Relaxed structures from a DFT study of these cases:
- a 2-atom Ni cluster on Mo(110)
- a single Ni adatom on Mo(110)
- a 3-atom Ni cluster on Mo(110)
- a 4-atom Ni cluster on Mo(110)
- a 5-atom Ni cluster on Mo(110)
- a 6-atom Ni cluster on Mo(110)

They can include metastable forms and reference structures, such as a clean host or a free molecule. Learned potentials proposed many of the starting structures, and made any amorphous part.

A slab (Mo96Ni), relaxed in r2SCAN+rVV10 with the first 48 atoms held:
97
Lattice="10.8887 -7.6995 0 7.2591 10.266 0 0 0 25.2" pbc="T T F"
Mo 7.259 -5.133 2
Mo 9.981 -5.133 2
Mo 3.63 -2.566 2
Mo 6.352 -2.566 2
Mo 9.074 -2.566 2
Mo 11.796 -2.566 2
Mo 0 0 2
Mo 2.722 0 2
Mo 5.444 0 2
Mo 8.166 0 2
Mo 10.889 0 2
Mo 13.611 0 2
Mo 1.815 2.566 2
Mo 4.537 2.566 2
Mo 7.259 2.566 2
Mo 9.981 2.566 2
Mo 12.704 2.566 2
Mo 15.426 2.566 2
Mo 3.63 5.133 2
Mo 6.352 5.133 2
Mo 9.074 5.133 2
Mo 11.796 5.133 2
Mo 5.444 7.7 2
Mo 8.166 7.7 2
Mo 9.074 -6.416 4.223
Mo 5.444 -3.85 4.223
Mo 8.166 -3.85 4.223
Mo 10.889 -3.85 4.223
Mo 1.815 -1.283 4.223
Mo 4.537 -1.283 4.223
Mo 7.259 -1.283 4.223
Mo 9.981 -1.283 4.223
Mo 12.704 -1.283 4.223
Mo 0.907 1.283 4.223
Mo 3.63 1.283 4.223
Mo 6.352 1.283 4.223
Mo 9.074 1.283 4.223
Mo 11.796 1.283 4.223
Mo 14.518 1.283 4.223
Mo 2.722 3.85 4.223
Mo 5.444 3.85 4.223
Mo 8.166 3.85 4.223
Mo 10.889 3.85 4.223
Mo 13.611 3.85 4.223
Mo 4.537 6.416 4.223
Mo 7.259 6.416 4.223
Mo 9.981 6.416 4.223
Mo 6.352 8.983 4.223
Mo 5.456 0.016 6.428
Mo 7.259 2.567 6.45
Mo 9.063 5.117 6.428
Mo 7.252 -5.128 6.458
Mo 9.98 -5.135 6.458
Mo 3.63 -2.567 6.459
Mo 6.351 -2.563 6.455
Mo 9.07 -2.568 6.456
Mo 11.795 -2.568 6.451
Mo 14.516 -2.565 6.454
Mo 0.007 -0.005 6.458
Mo 2.725 0.001 6.455
Mo 8.17 0.002 6.453
Mo 10.891 -0.002 6.454
Mo 13.612 0.002 6.451
Mo 1.815 2.562 6.456
Mo 4.537 2.571 6.453
Mo 9.981 2.562 6.453
Mo 12.703 2.571 6.456
Mo 15.427 2.568 6.458
Mo 6.348 5.131 6.453
Mo 11.793 5.132 6.455
Mo 5.449 7.701 6.456
Mo 8.167 7.696 6.455
Mo 9.074 -6.416 8.589
Mo 5.425 -3.836 8.634
Mo 8.149 -3.849 8.59
Mo 10.889 -3.85 8.589
Mo 13.597 -3.846 8.585
Mo 1.834 -1.297 8.634
Mo 7.254 -1.277 8.59
Mo 9.99 -1.295 8.585
Mo 12.703 -1.283 8.589
Mo 15.417 -1.271 8.585
Mo 4.573 -1.232 8.605
Mo 0.914 1.268 8.59
Mo 3.637 1.281 8.59
Mo 6.354 1.287 8.575
Mo 9.071 1.285 8.586
Mo 11.81 1.279 8.585
Mo 14.518 1.283 8.589
Mo 5.447 3.848 8.586
Mo 8.164 3.846 8.575
Mo 10.882 3.852 8.59
Mo 13.604 3.865 8.59
Mo 7.264 6.41 8.59
Mo 9.945 6.364 8.605
Mo 6.369 8.982 8.59
Ni 3.629 -2.567 10.332

A slab (Mo96Ni), relaxed in RPBE with the first 48 atoms held:
97
Lattice="10.9981 -7.7769 0 7.3321 10.3691 0 0 0 25.4533" pbc="T T F"
Mo 7.332 -5.185 2.02
Mo 10.081 -5.185 2.02
Mo 3.667 -2.592 2.02
Mo 6.416 -2.592 2.02
Mo 9.165 -2.592 2.02
Mo 11.915 -2.592 2.02
Mo 0 0 2.02
Mo 2.749 0 2.02
Mo 5.499 0 2.02
Mo 8.248 0 2.02
Mo 10.998 0 2.02
Mo 13.748 0 2.02
Mo 1.833 2.592 2.02
Mo 4.583 2.592 2.02
Mo 7.332 2.592 2.02
Mo 10.081 2.592 2.02
Mo 12.832 2.592 2.02
Mo 15.581 2.592 2.02
Mo 3.667 5.185 2.02
Mo 6.416 5.185 2.02
Mo 9.165 5.185 2.02
Mo 11.915 5.185 2.02
Mo 5.499 7.777 2.02
Mo 8.248 7.777 2.02
Mo 9.165 -6.481 4.265
Mo 5.499 -3.889 4.265
Mo 8.248 -3.889 4.265
Mo 10.998 -3.889 4.265
Mo 1.833 -1.296 4.265
Mo 4.583 -1.296 4.265
Mo 7.332 -1.296 4.265
Mo 10.081 -1.296 4.265
Mo 12.832 -1.296 4.265
Mo 0.916 1.296 4.265
Mo 3.667 1.296 4.265
Mo 6.416 1.296 4.265
Mo 9.165 1.296 4.265
Mo 11.915 1.296 4.265
Mo 14.664 1.296 4.265
Mo 2.749 3.889 4.265
Mo 5.499 3.889 4.265
Mo 8.248 3.889 4.265
Mo 10.998 3.889 4.265
Mo 13.748 3.889 4.265
Mo 4.583 6.48 4.265
Mo 7.332 6.48 4.265
Mo 10.081 6.48 4.265
Mo 6.416 9.073 4.265
Mo 7.324 -5.179 6.523
Mo 10.08 -5.187 6.524
Mo 3.666 -2.592 6.527
Mo 6.415 -2.589 6.521
Mo 9.161 -2.594 6.521
Mo 11.913 -2.594 6.516
Mo 14.662 -2.59 6.52
Mo 0.008 -0.006 6.523
Mo 2.753 0 6.521
Mo 5.511 0.016 6.491
Mo 8.252 0.002 6.518
Mo 11.001 -0.002 6.52
Mo 13.749 0.002 6.516
Mo 1.833 2.587 6.521
Mo 4.583 2.596 6.518
Mo 7.332 2.592 6.515
Mo 10.081 2.588 6.518
Mo 12.831 2.597 6.521
Mo 15.582 2.594 6.524
Mo 6.412 5.183 6.518
Mo 9.154 5.168 6.491
Mo 11.911 5.184 6.521
Mo 5.504 7.779 6.521
Mo 8.249 7.773 6.521
Mo 9.165 -6.481 8.666
Mo 5.48 -3.875 8.713
Mo 8.232 -3.887 8.667
Mo 10.998 -3.889 8.667
Mo 13.734 -3.884 8.663
Mo 1.851 -1.309 8.713
Mo 7.327 -1.29 8.667
Mo 10.09 -1.308 8.663
Mo 12.831 -1.296 8.666
Mo 15.572 -1.284 8.663
Mo 4.618 -1.246 8.688
Mo 0.923 1.281 8.667
Mo 3.674 1.294 8.667
Mo 6.418 1.3 8.652
Mo 9.162 1.298 8.663
Mo 11.928 1.292 8.663
Mo 14.664 1.296 8.667
Mo 5.502 3.886 8.663
Mo 8.246 3.885 8.652
Mo 10.991 3.891 8.667
Mo 13.741 3.904 8.667
Mo 10.046 6.43 8.688
Mo 7.337 6.475 8.667
Mo 6.433 9.071 8.667
Ni 3.666 -2.593 10.471

A slab (Mo96Ni2), relaxed in r2SCAN+rVV10 with the first 48 atoms held:
98
Lattice="10.8887 -7.6995 0 7.2591 10.266 0 0 0 25.2" pbc="T T F"
Mo 7.259 -5.133 2
Mo 9.981 -5.133 2
Mo 3.63 -2.566 2
Mo 6.352 -2.566 2
Mo 9.074 -2.566 2
Mo 11.796 -2.566 2
Mo 0 0 2
Mo 2.722 0 2
Mo 5.444 0 2
Mo 8.166 0 2
Mo 10.889 0 2
Mo 13.611 0 2
Mo 1.815 2.566 2
Mo 4.537 2.566 2
Mo 7.259 2.566 2
Mo 9.981 2.566 2
Mo 12.704 2.566 2
Mo 15.426 2.566 2
Mo 3.63 5.133 2
Mo 6.352 5.133 2
Mo 9.074 5.133 2
Mo 11.796 5.133 2
Mo 5.444 7.7 2
Mo 8.166 7.7 2
Mo 9.074 -6.416 4.223
Mo 5.444 -3.85 4.223
Mo 8.166 -3.85 4.223
Mo 10.889 -3.85 4.223
Mo 1.815 -1.283 4.223
Mo 4.537 -1.283 4.223
Mo 7.259 -1.283 4.223
Mo 9.981 -1.283 4.223
Mo 12.704 -1.283 4.223
Mo 0.907 1.283 4.223
Mo 3.63 1.283 4.223
Mo 6.352 1.283 4.223
Mo 9.074 1.283 4.223
Mo 11.796 1.283 4.223
Mo 14.518 1.283 4.223
Mo 2.722 3.85 4.223
Mo 5.444 3.85 4.223
Mo 8.166 3.85 4.223
Mo 10.889 3.85 4.223
Mo 13.611 3.85 4.223
Mo 4.537 6.416 4.223
Mo 7.259 6.416 4.223
Mo 9.981 6.416 4.223
Mo 6.352 8.983 4.223
Mo 9.984 -5.13 6.448
Mo 6.348 -2.566 6.449
Mo 11.783 -2.577 6.433
Mo 14.506 -2.582 6.43
Mo 0.014 0.011 6.433
Mo 1.812 2.564 6.449
Mo 15.438 2.582 6.431
Mo 7.258 -5.132 6.454
Mo 9.065 -2.565 6.453
Mo 2.731 -0.001 6.453
Mo 5.448 0 6.45
Mo 8.172 0.003 6.453
Mo 10.893 0 6.456
Mo 13.611 -0.005 6.463
Mo 16.334 0.005 6.462
Mo 4.538 2.565 6.453
Mo 7.26 2.573 6.46
Mo 9.991 2.563 6.466
Mo 12.711 2.564 6.456
Mo 6.344 5.136 6.456
Mo 9.064 5.136 6.465
Mo 11.795 5.126 6.46
Mo 8.163 7.7 6.456
Mo 10.883 7.696 6.453
Mo 9.085 -6.411 8.574
Mo 8.156 -3.85 8.586
Mo 10.88 -3.856 8.577
Mo 13.6 -3.855 8.574
Mo 1.824 -1.284 8.591
Mo 4.547 -1.295 8.586
Mo 7.25 -1.271 8.586
Mo 9.971 -1.282 8.592
Mo 12.644 -1.338 8.607
Mo 0.915 1.29 8.577
Mo 3.64 1.284 8.585
Mo 6.366 1.279 8.588
Mo 9.085 1.283 8.588
Mo 11.84 1.257 8.641
Mo 14.567 1.352 8.641
Mo 10.898 3.83 8.589
Mo 13.62 3.839 8.592
Mo 5.435 3.861 8.592
Mo 8.157 3.871 8.59
Mo 4.489 6.348 8.641
Mo 7.216 6.441 8.641
Mo 9.971 6.417 8.588
Mo 12.689 6.421 8.588
Mo 6.41 9.037 8.608
Ni 13.739 -0.094 10.338
Ni 16.215 0.088 10.34

A slab (Mo96Ni2), relaxed in RPBE with the first 48 atoms held:
98
Lattice="10.9981 -7.7769 0 7.3321 10.3691 0 0 0 25.4533" pbc="T T F"
Mo 7.332 -5.185 2.02
Mo 10.081 -5.185 2.02
Mo 3.667 -2.592 2.02
Mo 6.416 -2.592 2.02
Mo 9.165 -2.592 2.02
Mo 11.915 -2.592 2.02
Mo 0 0 2.02
Mo 2.749 0 2.02
Mo 5.499 0 2.02
Mo 8.248 0 2.02
Mo 10.998 0 2.02
Mo 13.748 0 2.02
Mo 1.833 2.592 2.02
Mo 4.583 2.592 2.02
Mo 7.332 2.592 2.02
Mo 10.081 2.592 2.02
Mo 12.832 2.592 2.02
Mo 15.581 2.592 2.02
Mo 3.667 5.185 2.02
Mo 6.416 5.185 2.02
Mo 9.165 5.185 2.02
Mo 11.915 5.185 2.02
Mo 5.499 7.777 2.02
Mo 8.248 7.777 2.02
Mo 9.165 -6.481 4.265
Mo 5.499 -3.889 4.265
Mo 8.248 -3.889 4.265
Mo 10.998 -3.889 4.265
Mo 1.833 -1.296 4.265
Mo 4.583 -1.296 4.265
Mo 7.332 -1.296 4.265
Mo 10.081 -1.296 4.265
Mo 12.832 -1.296 4.265
Mo 0.916 1.296 4.265
Mo 3.667 1.296 4.265
Mo 6.416 1.296 4.265
Mo 9.165 1.296 4.265
Mo 11.915 1.296 4.265
Mo 14.664 1.296 4.265
Mo 2.749 3.889 4.265
Mo 5.499 3.889 4.265
Mo 8.248 3.889 4.265
Mo 10.998 3.889 4.265
Mo 13.748 3.889 4.265
Mo 4.583 6.48 4.265
Mo 7.332 6.48 4.265
Mo 10.081 6.48 4.265
Mo 6.416 9.073 4.265
Mo 7.331 -5.185 6.519
Mo 10.083 -5.182 6.513
Mo 6.412 -2.593 6.516
Mo 9.157 -2.592 6.518
Mo 11.901 -2.605 6.495
Mo 14.651 -2.606 6.496
Mo 0.014 0.013 6.495
Mo 2.758 0 6.519
Mo 5.503 0 6.516
Mo 8.255 0.003 6.518
Mo 11.003 -0.001 6.521
Mo 13.748 -0.006 6.531
Mo 16.497 0.006 6.531
Mo 1.831 2.59 6.513
Mo 4.583 2.592 6.519
Mo 7.333 2.6 6.525
Mo 10.092 2.588 6.53
Mo 12.841 2.588 6.523
Mo 15.594 2.606 6.496
Mo 6.406 5.189 6.523
Mo 9.155 5.188 6.53
Mo 11.913 5.177 6.525
Mo 8.244 7.778 6.521
Mo 10.992 7.774 6.518
Mo 9.177 -6.479 8.652
Mo 8.239 -3.889 8.662
Mo 10.992 -3.895 8.653
Mo 13.736 -3.89 8.652
Mo 15.532 -1.356 8.73
Mo 1.842 -1.297 8.668
Mo 4.591 -1.307 8.664
Mo 7.323 -1.285 8.663
Mo 10.073 -1.295 8.668
Mo 12.777 -1.35 8.69
Mo 0.923 1.303 8.653
Mo 3.676 1.296 8.662
Mo 6.429 1.291 8.665
Mo 9.176 1.295 8.665
Mo 11.952 1.274 8.718
Mo 14.713 1.356 8.73
Mo 5.488 3.901 8.669
Mo 8.239 3.908 8.666
Mo 11.008 3.868 8.666
Mo 13.759 3.875 8.669
Mo 7.294 6.503 8.718
Mo 10.071 6.482 8.665
Mo 12.818 6.486 8.664
Mo 6.47 9.126 8.69
Ni 13.83 -0.078 10.483
Ni 16.409 0.081 10.483

A slab (Mo96Ni3), relaxed in r2SCAN+rVV10 with the first 48 atoms held:
99
Lattice="10.8887 -7.6995 0 7.2591 10.266 0 0 0 25.2" pbc="T T F"
Mo 7.259 -5.133 2
Mo 9.981 -5.133 2
Mo 3.63 -2.566 2
Mo 6.352 -2.566 2
Mo 9.074 -2.566 2
Mo 11.796 -2.566 2
Mo 0 0 2
Mo 2.722 0 2
Mo 5.444 0 2
Mo 8.166 0 2
Mo 10.889 0 2
Mo 13.611 0 2
Mo 1.815 2.566 2
Mo 4.537 2.566 2
Mo 7.259 2.566 2
Mo 9.981 2.566 2
Mo 12.704 2.566 2
Mo 15.426 2.566 2
Mo 3.63 5.133 2
Mo 6.352 5.133 2
Mo 9.074 5.133 2
Mo 11.796 5.133 2
Mo 5.444 7.7 2
Mo 8.166 7.7 2
Mo 9.074 -6.416 4.223
Mo 5.444 -3.85 4.223
Mo 8.166 -3.85 4.223
Mo 10.889 -3.85 4.223
Mo 1.815 -1.283 4.223
Mo 4.537 -1.283 4.223
Mo 7.259 -1.283 4.223
Mo 9.981 -1.283 4.223
Mo 12.704 -1.283 4.223
Mo 0.907 1.283 4.223
Mo 3.63 1.283 4.223
Mo 6.352 1.283 4.223
Mo 9.074 1.283 4.223
Mo 11.796 1.283 4.223
Mo 14.518 1.283 4.223
Mo 2.722 3.85 4.223
Mo 5.444 3.85 4.223
Mo 8.166 3.85 4.223
Mo 10.889 3.85 4.223
Mo 13.611 3.85 4.223
Mo 4.537 6.416 4.223
Mo 7.259 6.416 4.223
Mo 9.981 6.416 4.223
Mo 6.352 8.983 4.223
Mo 6.34 -2.582 6.429
Mo 9.06 -2.581 6.427
Mo 7.273 2.581 6.427
Mo 9.993 2.582 6.43
Mo 12.717 2.575 6.435
Mo 15.432 2.566 6.449
Mo 9.075 5.136 6.449
Mo 11.796 5.133 6.447
Mo 14.517 5.129 6.449
Mo 8.16 7.7 6.449
Mo 10.875 7.691 6.435
Mo 9.983 -5.134 6.456
Mo 11.786 -2.564 6.463
Mo 14.509 -2.568 6.468
Mo 0.007 0 6.452
Mo 2.729 0.002 6.454
Mo 5.449 -0.003 6.463
Mo 8.167 0 6.465
Mo 10.884 0.002 6.463
Mo 13.604 -0.002 6.453
Mo 16.326 -0.001 6.452
Mo 1.824 2.568 6.468
Mo 4.548 2.564 6.463
Mo 6.35 5.134 6.456
Mo 9.085 -6.418 8.589
Mo 8.154 -3.857 8.579
Mo 10.871 -3.836 8.595
Mo 7.196 -1.364 8.632
Mo 9.905 -1.351 8.644
Mo 4.474 -1.324 8.61
Mo 15.399 -1.281 8.585
Mo 12.658 -1.249 8.643
Mo 3.675 1.248 8.643
Mo 0.935 1.281 8.585
Mo 11.859 1.323 8.611
Mo 14.527 1.28 8.592
Mo 6.428 1.352 8.644
Mo 9.136 1.364 8.632
Mo 2.722 3.85 8.586
Mo 5.461 3.837 8.595
Mo 8.179 3.857 8.579
Mo 10.903 3.859 8.574
Mo 13.627 3.853 8.578
Mo 7.248 6.418 8.589
Mo 9.965 6.413 8.578
Mo 12.689 6.408 8.574
Mo 6.352 8.983 8.581
Mo 9.065 8.986 8.592
Ni 5.67 -0.115 10.332
Ni 10.661 0.115 10.333
Ni 8.164 0.001 10.364

A slab (Mo96Ni3), relaxed in RPBE with the first 48 atoms held:
99
Lattice="10.9981 -7.7769 0 7.3321 10.3691 0 0 0 25.4533" pbc="T T F"
Mo 7.332 -5.185 2.02
Mo 10.081 -5.185 2.02
Mo 3.667 -2.592 2.02
Mo 6.416 -2.592 2.02
Mo 9.165 -2.592 2.02
Mo 11.915 -2.592 2.02
Mo 0 0 2.02
Mo 2.749 0 2.02
Mo 5.499 0 2.02
Mo 8.248 0 2.02
Mo 10.998 0 2.02
Mo 13.748 0 2.02
Mo 1.833 2.592 2.02
Mo 4.583 2.592 2.02
Mo 7.332 2.592 2.02
Mo 10.081 2.592 2.02
Mo 12.832 2.592 2.02
Mo 15.581 2.592 2.02
Mo 3.667 5.185 2.02
Mo 6.416 5.185 2.02
Mo 9.165 5.185 2.02
Mo 11.915 5.185 2.02
Mo 5.499 7.777 2.02
Mo 8.248 7.777 2.02
Mo 9.165 -6.481 4.265
Mo 5.499 -3.889 4.265
Mo 8.248 -3.889 4.265
Mo 10.998 -3.889 4.265
Mo 1.833 -1.296 4.265
Mo 4.583 -1.296 4.265
Mo 7.332 -1.296 4.265
Mo 10.081 -1.296 4.265
Mo 12.832 -1.296 4.265
Mo 0.916 1.296 4.265
Mo 3.667 1.296 4.265
Mo 6.416 1.296 4.265
Mo 9.165 1.296 4.265
Mo 11.915 1.296 4.265
Mo 14.664 1.296 4.265
Mo 2.749 3.889 4.265
Mo 5.499 3.889 4.265
Mo 8.248 3.889 4.265
Mo 10.998 3.889 4.265
Mo 13.748 3.889 4.265
Mo 4.583 6.48 4.265
Mo 7.332 6.48 4.265
Mo 10.081 6.48 4.265
Mo 6.416 9.073 4.265
Mo 10.085 -5.184 6.522
Mo 6.396 -2.606 6.495
Mo 9.144 -2.604 6.494
Mo 11.9 -2.588 6.532
Mo 14.652 -2.593 6.535
Mo 0.01 0.001 6.518
Mo 2.759 0.001 6.522
Mo 5.503 -0.002 6.533
Mo 8.249 0 6.535
Mo 10.994 0.002 6.533
Mo 13.738 -0.001 6.522
Mo 16.487 -0.001 6.518
Mo 1.845 2.593 6.534
Mo 4.597 2.588 6.532
Mo 7.353 2.604 6.494
Mo 10.101 2.606 6.495
Mo 12.85 2.602 6.494
Mo 15.591 2.594 6.515
Mo 6.412 5.184 6.523
Mo 9.165 5.186 6.512
Mo 11.915 5.185 6.511
Mo 14.664 5.183 6.512
Mo 8.239 7.775 6.515
Mo 10.979 7.767 6.494
Mo 11.012 3.891 8.649
Mo 13.76 3.886 8.649
Mo 10.069 6.484 8.649
Mo 12.817 6.478 8.65
Mo 9.178 -6.486 8.666
Mo 8.232 -3.885 8.65
Mo 10.982 -3.869 8.671
Mo 7.264 -1.366 8.724
Mo 10 -1.355 8.731
Mo 4.515 -1.345 8.694
Mo 12.783 -1.261 8.727
Mo 15.555 -1.288 8.663
Mo 0.941 1.288 8.662
Mo 3.713 1.261 8.728
Mo 11.981 1.346 8.694
Mo 14.672 1.293 8.675
Mo 6.497 1.353 8.732
Mo 9.233 1.367 8.724
Mo 2.749 3.889 8.666
Mo 5.515 3.868 8.671
Mo 8.264 3.885 8.65
Mo 7.319 6.486 8.666
Mo 6.415 9.073 8.663
Mo 9.157 9.076 8.675
Ni 5.67 -0.1 10.472
Ni 8.252 -0.001 10.51
Ni 10.836 0.095 10.471

A slab (Mo96Ni4), relaxed in r2SCAN+rVV10 with the first 48 atoms held:
100
Lattice="10.8887 -7.6995 0 7.2591 10.266 0 0 0 25.2" pbc="T T F"
Mo 7.259 -5.133 2
Mo 9.981 -5.133 2
Mo 3.63 -2.566 2
Mo 6.352 -2.566 2
Mo 9.074 -2.566 2
Mo 11.796 -2.566 2
Mo 0 0 2
Mo 2.722 0 2
Mo 5.444 0 2
Mo 8.166 0 2
Mo 10.889 0 2
Mo 13.611 0 2
Mo 1.815 2.566 2
Mo 4.537 2.566 2
Mo 7.259 2.566 2
Mo 9.981 2.566 2
Mo 12.704 2.566 2
Mo 15.426 2.566 2
Mo 3.63 5.133 2
Mo 6.352 5.133 2
Mo 9.074 5.133 2
Mo 11.796 5.133 2
Mo 5.444 7.7 2
Mo 8.166 7.7 2
Mo 9.074 -6.416 4.223
Mo 5.444 -3.85 4.223
Mo 8.166 -3.85 4.223
Mo 10.889 -3.85 4.223
Mo 1.815 -1.283 4.223
Mo 4.537 -1.283 4.223
Mo 7.259 -1.283 4.223
Mo 9.981 -1.283 4.223
Mo 12.704 -1.283 4.223
Mo 0.907 1.283 4.223
Mo 3.63 1.283 4.223
Mo 6.352 1.283 4.223
Mo 9.074 1.283 4.223
Mo 11.796 1.283 4.223
Mo 14.518 1.283 4.223
Mo 2.722 3.85 4.223
Mo 5.444 3.85 4.223
Mo 8.166 3.85 4.223
Mo 10.889 3.85 4.223
Mo 13.611 3.85 4.223
Mo 4.537 6.416 4.223
Mo 7.259 6.416 4.223
Mo 9.981 6.416 4.223
Mo 6.352 8.983 4.223
Mo 6.361 -2.553 6.438
Mo 11.796 -2.567 6.446
Mo 3.646 -2.543 6.436
Mo 2.732 0.013 6.438
Mo 5.453 0.012 6.44
Mo 8.17 -0.002 6.449
Mo 4.534 2.569 6.449
Mo 7.25 2.554 6.44
Mo 9.972 2.553 6.438
Mo 6.342 5.12 6.438
Mo 9.057 5.109 6.436
Mo 9.975 -5.142 6.457
Mo 12.7 -5.131 6.451
Mo 9.077 -2.569 6.451
Mo 14.515 -2.564 6.451
Mo 10.892 -0.002 6.451
Mo 13.617 0.009 6.457
Mo 12.697 2.574 6.463
Mo 15.426 2.566 6.476
Mo 11.799 5.131 6.458
Mo 14.509 5.137 6.463
Mo 5.454 7.696 6.463
Mo 8.163 7.702 6.458
Mo 7.266 10.258 6.463
Mo 11.793 -6.412 8.592
Mo 8.171 -3.852 8.592
Mo 10.884 -3.856 8.585
Mo 5.489 -3.769 8.643
Mo 13.595 -3.839 8.584
Mo 7.268 -1.277 8.578
Mo 9.997 -1.295 8.585
Mo 12.708 -1.277 8.585
Mo 15.421 -1.281 8.592
Mo 1.876 -1.214 8.643
Mo 4.575 -1.23 8.627
Mo 3.632 1.294 8.578
Mo 6.352 1.283 8.577
Mo 9.071 1.273 8.578
Mo 11.799 1.279 8.592
Mo 14.529 1.298 8.586
Mo 5.435 3.844 8.578
Mo 8.129 3.796 8.627
Mo 10.828 3.78 8.643
Mo 16.323 3.835 8.586
Mo 7.214 6.336 8.643
Mo 9.981 6.416 8.568
Mo 13.541 3.899 8.654
Mo 6.422 8.933 8.654
Ni 11.659 5.23 10.342
Ni 8.303 7.603 10.342
Ni 9.136 5.222 10.394
Ni 10.826 7.611 10.394

A slab (Mo96Ni4), relaxed in r2SCAN+rVV10 with the first 48 atoms held:
100
Lattice="10.8887 -7.6995 0 7.2591 10.266 0 0 0 25.2" pbc="T T F"
Mo 7.259 -5.133 2
Mo 9.981 -5.133 2
Mo 3.63 -2.566 2
Mo 6.352 -2.566 2
Mo 9.074 -2.566 2
Mo 11.796 -2.566 2
Mo 0 0 2
Mo 2.722 0 2
Mo 5.444 0 2
Mo 8.166 0 2
Mo 10.889 0 2
Mo 13.611 0 2
Mo 1.815 2.566 2
Mo 4.537 2.566 2
Mo 7.259 2.566 2
Mo 9.981 2.566 2
Mo 12.704 2.566 2
Mo 15.426 2.566 2
Mo 3.63 5.133 2
Mo 6.352 5.133 2
Mo 9.074 5.133 2
Mo 11.796 5.133 2
Mo 5.444 7.7 2
Mo 8.166 7.7 2
Mo 9.074 -6.416 4.223
Mo 5.444 -3.85 4.223
Mo 8.166 -3.85 4.223
Mo 10.889 -3.85 4.223
Mo 1.815 -1.283 4.223
Mo 4.537 -1.283 4.223
Mo 7.259 -1.283 4.223
Mo 9.981 -1.283 4.223
Mo 12.704 -1.283 4.223
Mo 0.907 1.283 4.223
Mo 3.63 1.283 4.223
Mo 6.352 1.283 4.223
Mo 9.074 1.283 4.223
Mo 11.796 1.283 4.223
Mo 14.518 1.283 4.223
Mo 2.722 3.85 4.223
Mo 5.444 3.85 4.223
Mo 8.166 3.85 4.223
Mo 10.889 3.85 4.223
Mo 13.611 3.85 4.223
Mo 4.537 6.416 4.223
Mo 7.259 6.416 4.223
Mo 9.981 6.416 4.223
Mo 6.352 8.983 4.223
Mo 9.973 -5.155 6.436
Mo 14.525 -2.546 6.432
Mo 5.452 0.022 6.436
Mo 13.613 0.016 6.434
Mo 16.332 0.002 6.448
Mo 4.545 2.585 6.431
Mo 6.353 5.131 6.448
Mo 9.072 5.117 6.433
Mo 8.16 7.679 6.432
Mo 7.251 10.247 6.431
Mo 7.25 -5.125 6.463
Mo 3.627 -2.559 6.465
Mo 6.35 -2.557 6.466
Mo 9.075 -2.576 6.466
Mo 11.798 -2.575 6.465
Mo 2.723 0.006 6.466
Mo 8.175 -0.008 6.463
Mo 10.892 -0.01 6.455
Mo 1.814 2.56 6.466
Mo 7.263 2.567 6.452
Mo 9.985 2.555 6.451
Mo 12.7 2.578 6.451
Mo 15.421 2.566 6.452
Mo 11.793 5.142 6.455
Mo 8.169 -3.855 8.595
Mo 10.853 -3.938 8.648
Mo 5.394 -3.811 8.639
Mo 13.661 -3.769 8.631
Mo 7.257 -1.279 8.595
Mo 10.031 -1.321 8.639
Mo 15.417 -1.262 8.574
Mo 4.572 -1.195 8.648
Mo 12.713 -1.22 8.621
Mo 0.866 1.188 8.647
Mo 6.347 1.301 8.581
Mo 9.086 1.259 8.587
Mo 11.802 1.286 8.592
Mo 14.507 1.296 8.581
Mo 3.671 1.379 8.646
Mo 8.178 3.837 8.581
Mo 10.882 3.847 8.592
Mo 16.338 3.832 8.581
Mo 5.445 3.864 8.577
Mo 13.598 3.874 8.587
Mo 7.268 6.395 8.574
Mo 9.971 6.353 8.62
Mo 9.024 8.902 8.632
Mo 6.351 8.968 8.577
Ni 12.021 -2.79 10.348
Ni 3.406 -2.345 10.349
Ni 2.646 0.071 10.366
Ni 1.894 2.493 10.366
